Relaxed structures from a DFT study of Sb substituting for Si at the (113) twin boundary in C54 TiSi2

They can include metastable forms and reference structures, such as a clean host or a free molecule. Learned potentials proposed many of the starting structures, and made any amorphous part.

A periodic cell (SbSi95Ti48), relaxed in r2SCAN with the first 20 atoms held:
144
Lattice="9.5151 0 0 3.6002 7.5218 0 0 0 28.5201" pbc="T T T"
Si 4.846 6.03 0.62
Si 9.604 6.03 0.62
Si 2.332 2.714 0.798
Si 7.089 2.714 0.798
Si 7.17 7.119 0.988
Si 11.927 7.119 0.988
Ti 4.736 3.611 1.325
Ti 9.494 3.611 1.325
Ti 1.089 0.76 1.959
Ti 5.847 0.76 1.959
Si 5.851 3.106 26.731
Si 10.609 3.106 26.731
Si 4.641 5.986 26.879
Si 9.398 5.986 26.879
Ti 3.598 1.864 27.319
Ti 8.355 1.864 27.319
Si 1.187 0.91 28.019
Si 5.945 0.91 28.019
Ti 2.397 4.916 28.019
Ti 7.155 4.916 28.019
Si 2.345 4.868 2.127
Si 7.102 4.869 2.126
Si 3.524 1.894 2.755
Si 8.281 1.893 2.754
Si 4.786 5.925 3.009
Si 9.543 5.926 3.008
Si 5.927 3.073 3.498
Si 10.684 3.071 3.5
Ti 7.133 7.055 3.658
Ti 11.891 7.055 3.66
Ti 3.529 4.16 4.292
Ti 8.287 4.16 4.289
Si 1.121 0.719 4.486
Si 5.877 0.722 4.483
Si 5.926 5.318 5.109
Si 10.685 5.316 5.107
Si 3.565 1.814 5.255
Si 8.324 1.815 5.255
Si 3.592 6.427 5.825
Si 8.349 6.428 5.817
Ti 5.926 2.956 6.029
Ti 10.686 2.954 6.033
Ti 2.345 0.051 6.614
Ti 7.102 0.053 6.606
Si 3.53 4.114 6.831
Si 8.284 4.117 6.826
Si 4.702 1.203 7.397
Si 9.458 1.199 7.399
Si 5.969 5.213 7.596
Si 10.72 5.218 7.589
Si 7.15 2.318 8.144
Si 2.396 2.31 8.152
Ti 8.316 6.375 8.348
Ti 3.566 6.37 8.363
Ti 4.75 3.452 8.971
Ti 9.506 3.45 8.961
Si 7.073 0.013 9.135
Si 2.314 0 9.158
Si 2.345 4.606 9.752
Si 7.099 4.622 9.771
Si 4.769 1.089 9.906
Si 9.535 1.088 9.911
Si 9.549 5.728 10.441
Si 4.79 5.709 10.492
Ti 2.354 2.257 10.684
Ti 7.115 2.274 10.671
Ti 7.154 6.818 11.295
Ti 11.894 6.838 11.27
Si 9.502 3.476 11.532
Si 4.737 3.439 11.556
Si 5.951 0.502 12.031
Si 1.195 0.442 12.058
Si 2.473 4.43 12.283
Si 7.229 4.409 12.398
Si 3.694 1.517 12.615
Si 8.456 1.579 12.605
Ti 9.464 5.717 12.923
Ti 4.727 5.634 13.037
Ti 1.236 2.518 13.707
Si 7.121 6.601 13.749
Si 11.989 6.836 13.694
Ti 5.962 2.586 13.764
Si 3.555 1.454 14.884
Si 8.3 1.513 14.887
Sb 10.802 4.844 14.983
Si 6.019 4.797 15.052
Si 1.24 0.375 15.304
Si 5.962 0.42 15.321
Ti 3.699 3.818 15.734
Ti 8.359 3.874 15.696
Ti 7.308 6.726 16.236
Ti 12.116 6.789 16.238
Si 6.066 2.64 16.435
Si 1.325 2.558 16.478
Si 4.88 5.6 17.057
Si 9.532 5.596 17.183
Si 3.599 1.56 17.304
Si 8.349 1.591 17.307
Si 2.468 4.43 17.847
Si 7.186 4.434 17.839
Ti 1.248 0.432 17.974
Ti 6.008 0.452 17.974
Ti 4.845 3.334 18.601
Ti 9.604 3.345 18.609
Si 7.254 6.783 18.791
Si 12.007 6.784 18.789
Si 2.46 2.179 19.423
Si 7.218 2.187 19.425
Si 4.805 5.687 19.57
Si 9.576 5.678 19.627
Si 4.785 1.071 20.138
Si 9.541 1.075 20.136
Ti 2.447 4.548 20.36
Ti 7.202 4.552 20.361
Ti 6.027 7.452 20.925
Ti 10.789 7.459 20.929
Si 4.843 3.388 21.145
Si 9.6 3.384 21.151
Si 3.67 6.312 21.713
Si 8.416 6.316 21.726
Si 2.393 2.288 21.913
Si 7.149 2.293 21.915
Si 5.966 5.197 22.467
Si 10.728 5.198 22.468
Ti 4.8 1.141 22.678
Ti 9.557 1.138 22.678
Ti 3.61 4.059 23.277
Ti 8.368 4.061 23.279
Si 6.045 7.505 23.464
Si 10.803 7.506 23.465
Si 6.01 2.898 24.086
Si 10.768 2.897 24.085
Si 3.584 6.425 24.224
Si 8.342 6.425 24.23
Si 3.56 1.794 24.791
Si 8.318 1.794 24.791
Ti 6.011 5.245 24.994
Ti 10.769 5.244 24.994
Ti 1.207 0.695 25.594
Ti 5.965 0.695 25.594
Si 3.621 4.056 25.84
Si 8.378 4.055 25.84
Si 7.157 7.057 26.385
Si 11.915 7.057 26.384

A slab (SbSi95Ti48), relaxed in r2SCAN with the first 20 atoms held:
144
Lattice="9.5151 0 0 3.6002 7.5218 0 0 0 40.75" pbc="T T F"
Si 5.832 3.123 18.405
Si 10.589 3.123 18.405
Si 4.633 6.003 18.535
Si 9.391 6.003 18.535
Ti 3.577 1.875 18.972
Ti 8.335 1.875 18.972
Si 1.158 0.936 19.682
Si 5.915 0.936 19.682
Ti 2.395 4.929 19.682
Ti 7.152 4.929 19.682
Si 4.847 6.037 20.796
Si 9.605 6.037 20.796
Si 2.337 2.722 20.983
Si 7.095 2.722 20.983
Si 7.171 7.128 21.169
Si 11.928 7.128 21.169
Ti 4.743 3.61 21.492
Ti 9.501 3.61 21.492
Ti 1.103 0.764 22.145
Ti 5.861 0.764 22.145
Si 3.622 1.437 6.5
Si 8.381 1.437 6.5
Si 5.986 4.774 6.722
Si 10.743 4.774 6.722
Si 1.208 0.368 7.07
Si 5.965 0.369 7.07
Ti 3.626 3.853 7.303
Ti 8.383 3.853 7.303
Si 5.994 2.652 7.944
Si 10.752 2.652 7.944
Ti 7.216 6.765 7.853
Ti 11.973 6.765 7.853
Si 4.798 5.711 8.592
Si 9.555 5.711 8.593
Si 3.582 1.589 8.893
Si 8.34 1.589 8.892
Si 2.404 4.487 9.41
Si 7.162 4.487 9.41
Ti 1.212 0.486 9.661
Ti 5.97 0.486 9.661
Ti 4.811 3.352 10.214
Ti 9.569 3.352 10.214
Si 7.216 6.82 10.403
Si 11.974 6.82 10.403
Si 2.437 2.229 11.026
Si 7.195 2.229 11.026
Si 4.76 5.723 11.156
Si 9.517 5.723 11.156
Si 4.736 1.112 11.779
Si 9.493 1.112 11.779
Ti 2.406 4.583 11.959
Ti 7.164 4.583 11.959
Ti 5.987 7.487 12.543
Ti 10.745 7.487 12.543
Si 4.802 3.428 12.766
Si 9.56 3.428 12.765
Si 3.64 6.334 13.337
Si 8.398 6.334 13.337
Si 2.361 2.324 13.533
Si 7.118 2.324 13.533
Si 5.945 5.223 14.09
Si 10.703 5.223 14.09
Ti 4.767 1.169 14.316
Ti 9.525 1.169 14.316
Ti 3.588 4.081 14.92
Ti 8.345 4.081 14.92
Si 2.417 0.014 15.095
Si 7.175 0.014 15.095
Si 5.989 2.917 15.717
Si 10.746 2.917 15.717
Si 3.559 6.45 15.858
Si 8.316 6.45 15.858
Si 3.535 1.815 16.439
Si 8.292 1.816 16.439
Ti 5.987 5.264 16.627
Ti 10.744 5.264 16.627
Ti 1.187 0.714 17.243
Ti 5.945 0.714 17.243
Si 3.604 4.074 17.487
Si 8.362 4.074 17.487
Si 7.143 7.067 18.029
Si 11.901 7.067 18.028
Si 2.359 4.873 22.314
Si 7.117 4.873 22.313
Si 3.53 1.903 22.947
Si 8.289 1.902 22.947
Si 4.796 5.929 23.192
Si 9.555 5.928 23.192
Si 5.938 3.076 23.689
Si 10.696 3.076 23.691
Ti 7.148 7.059 23.85
Ti 11.906 7.059 23.85
Ti 3.537 4.166 24.488
Ti 8.295 4.167 24.487
Si 1.135 0.721 24.682
Si 5.891 0.723 24.68
Si 5.935 5.321 25.294
Si 10.692 5.319 25.294
Si 3.589 1.813 25.457
Si 8.346 1.814 25.455
Si 3.602 6.431 26.026
Si 8.358 6.434 26.024
Ti 5.944 2.955 26.237
Ti 10.703 2.953 26.241
Ti 2.353 0.064 26.829
Ti 7.11 0.063 26.823
Si 3.535 4.111 27.026
Si 8.296 4.114 27.024
Si 4.707 1.214 27.621
Si 9.466 1.21 27.618
Si 5.954 5.231 27.769
Si 10.715 5.229 27.772
Si 2.406 2.306 28.397
Si 7.165 2.307 28.382
Ti 3.582 6.38 28.569
Ti 8.341 6.382 28.563
Ti 4.758 3.465 29.164
Ti 9.517 3.462 29.163
Si 5.95 7.499 29.395
Si 10.693 7.506 29.382
Si 2.339 4.601 29.875
Si 7.099 4.606 29.872
Si 4.794 1.081 30.146
Si 9.546 1.08 30.132
Si 4.766 5.732 30.713
Si 9.511 5.74 30.716
Ti 7.181 2.244 30.948
Ti 2.424 2.243 30.976
Ti 7.093 6.91 31.619
Ti 11.842 6.914 31.59
Si 4.821 3.437 31.709
Si 9.585 3.433 31.714
Si 7.307 4.452 32.238
Si 1.007 0.47 32.31
Si 5.808 0.51 32.327
Si 2.508 4.486 32.269
Si 8.61 1.834 33.217
Ti 4.75 5.631 33.232
Ti 9.448 5.671 33.23
Si 3.908 1.848 33.264
Ti 1.482 2.663 33.689
Ti 6.228 2.793 33.717
Si 7.056 5.534 34.232
Sb 11.803 5.483 34.64

A slab (SbSi95Ti48), relaxed in r2SCAN with the first 20 atoms held:
144
Lattice="9.5151 0 0 3.6002 7.5218 0 0 0 40.75" pbc="T T F"
Si 5.832 3.123 18.405
Si 10.589 3.123 18.405
Si 4.633 6.003 18.535
Si 9.391 6.003 18.535
Ti 3.577 1.875 18.972
Ti 8.335 1.875 18.972
Si 1.158 0.936 19.682
Si 5.915 0.936 19.682
Ti 2.395 4.929 19.682
Ti 7.152 4.929 19.682
Si 4.847 6.037 20.796
Si 9.605 6.037 20.796
Si 2.337 2.722 20.983
Si 7.095 2.722 20.983
Si 7.171 7.128 21.169
Si 11.928 7.128 21.169
Ti 4.743 3.61 21.492
Ti 9.501 3.61 21.492
Ti 1.103 0.764 22.145
Ti 5.861 0.764 22.145
Si 5.869 4.906 6.535
Si 10.755 4.725 6.595
Sb 1.149 0.326 6.694
Si 4.667 1.377 6.795
Si 7.275 1.449 6.803
Si 9.542 6.777 6.778
Ti 3.616 3.851 7.298
Ti 8.318 3.95 7.27
Ti 11.934 6.708 7.846
Ti 7.234 6.72 7.862
Si 1.298 2.671 8.028
Si 5.973 3.018 8.069
Si 4.826 5.638 8.615
Si 9.615 5.535 8.783
Si 3.447 1.64 8.858
Si 8.421 1.575 8.883
Ti 5.932 0.515 9.429
Si 2.395 4.498 9.436
Si 7.183 4.545 9.477
Ti 1.204 0.47 9.597
Ti 4.781 3.386 10.246
Ti 9.568 3.36 10.216
Si 11.956 6.827 10.395
Si 7.209 6.857 10.403
Si 7.17 2.213 10.969
Si 2.423 2.213 11.057
Si 4.77 5.737 11.18
Si 9.519 5.724 11.233
Si 4.768 1.107 11.721
Si 9.493 1.108 11.763
Ti 2.412 4.587 11.983
Ti 7.171 4.584 11.985
Ti 6.002 7.489 12.551
Ti 10.761 7.489 12.55
Si 4.811 3.428 12.777
Si 9.575 3.416 12.775
Si 3.643 6.34 13.343
Si 8.385 6.343 13.355
Si 2.359 2.318 13.547
Si 7.115 2.324 13.522
Si 5.938 5.226 14.101
Si 10.704 5.223 14.101
Ti 4.769 1.169 14.296
Ti 9.521 1.169 14.307
Ti 3.586 4.082 14.917
Ti 8.344 4.081 14.916
Si 2.416 0.013 15.098
Si 7.172 0.015 15.096
Si 5.991 2.912 15.719
Si 10.744 2.913 15.727
Si 8.322 6.449 15.867
Si 3.563 6.45 15.862
Si 3.54 1.813 16.435
Si 8.294 1.814 16.437
Ti 5.989 5.263 16.633
Ti 10.746 5.264 16.631
Ti 1.189 0.713 17.244
Ti 5.947 0.713 17.245
Si 3.606 4.073 17.486
Si 8.363 4.074 17.486
Si 7.143 7.069 18.028
Si 11.901 7.068 18.029
Si 2.359 4.873 22.314
Si 7.116 4.873 22.313
Si 3.531 1.902 22.946
Si 8.288 1.903 22.947
Si 4.797 5.929 23.192
Si 9.555 5.929 23.192
Si 5.938 3.076 23.69
Si 10.696 3.076 23.69
Ti 7.149 7.059 23.85
Ti 11.906 7.059 23.849
Ti 3.537 4.167 24.487
Ti 8.294 4.167 24.487
Si 1.135 0.722 24.681
Si 5.892 0.722 24.682
Si 5.936 5.321 25.295
Si 10.693 5.322 25.295
Si 3.59 1.814 25.456
Si 8.347 1.814 25.456
Si 3.602 6.434 26.025
Si 8.359 6.434 26.025
Ti 5.944 2.955 26.239
Ti 10.702 2.955 26.239
Ti 2.353 0.064 26.827
Ti 7.111 0.064 26.827
Si 3.537 4.113 27.023
Si 8.295 4.113 27.023
Si 4.709 1.211 27.62
Si 9.466 1.211 27.62
Si 5.956 5.232 27.771
Si 10.714 5.232 27.771
Si 2.409 2.306 28.387
Si 7.166 2.306 28.387
Ti 3.584 6.38 28.567
Ti 8.341 6.38 28.567
Ti 4.761 3.462 29.155
Ti 9.518 3.462 29.155
Si 5.946 7.505 29.391
Si 10.704 7.505 29.391
Si 2.343 4.604 29.873
Si 7.101 4.604 29.873
Si 4.792 1.081 30.145
Si 9.55 1.081 30.144
Si 4.756 5.742 30.722
Si 9.514 5.742 30.722
Ti 2.425 2.243 30.959
Ti 7.182 2.243 30.958
Ti 7.084 6.909 31.614
Ti 11.842 6.908 31.613
Si 4.835 3.434 31.695
Si 9.592 3.434 31.695
Si 2.539 4.46 32.24
Si 7.297 4.46 32.239
Si 1.028 0.502 32.33
Si 5.785 0.503 32.331
Si 3.874 1.883 33.249
Si 8.631 1.881 33.246
Ti 4.718 5.644 33.245
Ti 9.476 5.644 33.245
Ti 1.469 2.778 33.713
Ti 6.228 2.78 33.714
Si 7.046 5.504 34.253
Si 11.804 5.505 34.253

A slab (SbSi95Ti48), relaxed in r2SCAN with the first 20 atoms held:
144
Lattice="9.5151 0 0 3.6002 7.5218 0 0 0 40.75" pbc="T T F"
Si 5.832 3.123 18.405
Si 10.589 3.123 18.405
Si 4.633 6.003 18.535
Si 9.391 6.003 18.535
Ti 3.577 1.875 18.972
Ti 8.335 1.875 18.972
Si 1.158 0.936 19.682
Si 5.915 0.936 19.682
Ti 2.395 4.929 19.682
Ti 7.152 4.929 19.682
Si 4.847 6.037 20.796
Si 9.605 6.037 20.796
Si 2.337 2.722 20.983
Si 7.095 2.722 20.983
Si 7.171 7.128 21.169
Si 11.928 7.128 21.169
Ti 4.743 3.61 21.492
Ti 9.501 3.61 21.492
Ti 1.103 0.764 22.145
Ti 5.861 0.764 22.145
Sb 10.694 4.873 6.166
Si 3.791 1.427 6.491
Si 8.492 1.419 6.502
Si 5.986 4.762 6.764
Si 6.038 0.345 7.065
Si 1.247 0.375 7.094
Ti 3.614 3.845 7.317
Ti 8.364 3.824 7.295
Si 5.982 2.63 7.947
Ti 7.222 6.758 7.855
Ti 11.974 6.762 7.866
Si 10.742 2.696 7.952
Si 9.597 5.641 8.588
Si 4.78 5.705 8.609
Si 3.578 1.588 8.877
Si 8.35 1.593 8.886
Si 2.39 4.495 9.427
Si 7.157 4.486 9.408
Ti 5.978 0.46 9.643
Ti 1.223 0.478 9.671
Ti 4.813 3.351 10.212
Ti 9.571 3.363 10.206
Si 7.225 6.811 10.399
Si 11.989 6.821 10.418
Si 2.438 2.24 11.018
Si 7.191 2.22 11.022
Si 4.77 5.719 11.164
Si 9.514 5.721 11.171
Si 4.742 1.107 11.768
Si 9.499 1.117 11.78
Ti 2.414 4.584 11.971
Ti 7.164 4.576 11.959
Ti 5.993 7.486 12.539
Ti 10.75 7.487 12.55
Si 4.806 3.424 12.764
Si 9.564 3.43 12.768
Si 3.644 6.338 13.34
Si 8.4 6.33 13.334
Si 2.36 2.324 13.532
Si 7.122 2.322 13.533
Si 5.948 5.218 14.09
Si 10.701 5.222 14.094
Ti 4.768 1.166 14.309
Ti 9.525 1.17 14.314
Ti 3.588 4.082 14.917
Ti 8.347 4.081 14.922
Si 2.418 0.013 15.092
Si 7.176 0.012 15.098
Si 5.989 2.915 15.718
Si 10.749 2.917 15.718
Si 3.56 6.45 15.858
Si 8.318 6.45 15.86
Si 3.537 1.814 16.437
Si 8.293 1.815 16.439
Ti 5.987 5.264 16.628
Ti 10.746 5.263 16.63
Ti 1.19 0.713 17.243
Ti 5.947 0.714 17.244
Si 3.606 4.073 17.487
Si 8.362 4.074 17.487
Si 7.145 7.067 18.025
Si 11.902 7.067 18.029
Si 2.359 4.873 22.313
Si 7.117 4.873 22.313
Si 3.53 1.902 22.947
Si 8.288 1.902 22.947
Si 4.797 5.929 23.193
Si 9.555 5.928 23.192
Si 5.938 3.076 23.69
Si 10.695 3.076 23.69
Ti 7.149 7.059 23.85
Ti 11.906 7.059 23.85
Ti 3.537 4.167 24.487
Ti 8.294 4.167 24.487
Si 1.135 0.722 24.681
Si 5.892 0.722 24.682
Si 5.935 5.321 25.295
Si 10.693 5.321 25.295
Si 3.59 1.814 25.456
Si 8.347 1.814 25.456
Si 3.602 6.434 26.025
Si 8.36 6.434 26.025
Ti 5.944 2.955 26.239
Ti 10.702 2.955 26.239
Ti 2.353 0.064 26.827
Ti 7.111 0.064 26.827
Si 3.537 4.113 27.023
Si 8.295 4.113 27.023
Si 4.709 1.211 27.62
Si 9.466 1.211 27.62
Si 5.956 5.232 27.771
Si 10.714 5.232 27.771
Si 2.409 2.305 28.387
Si 7.166 2.306 28.387
Ti 3.584 6.38 28.567
Ti 8.341 6.38 28.567
Ti 4.761 3.462 29.155
Ti 9.518 3.462 29.155
Si 5.946 7.505 29.391
Si 10.703 7.505 29.391
Si 2.343 4.603 29.873
Si 7.101 4.603 29.873
Si 4.792 1.081 30.144
Si 9.55 1.081 30.144
Si 4.756 5.742 30.722
Si 9.514 5.742 30.722
Ti 2.425 2.243 30.959
Ti 7.182 2.243 30.959
Ti 7.084 6.908 31.614
Ti 11.841 6.908 31.614
Si 4.835 3.434 31.695
Si 9.592 3.434 31.695
Si 2.539 4.46 32.239
Si 7.297 4.46 32.239
Si 1.028 0.502 32.331
Si 5.785 0.502 32.331
Si 3.873 1.882 33.248
Si 8.631 1.882 33.248
Ti 4.719 5.644 33.245
Ti 9.476 5.644 33.245
Ti 1.47 2.779 33.714
Ti 6.227 2.779 33.714
Si 7.046 5.504 34.253
Si 11.804 5.504 34.253
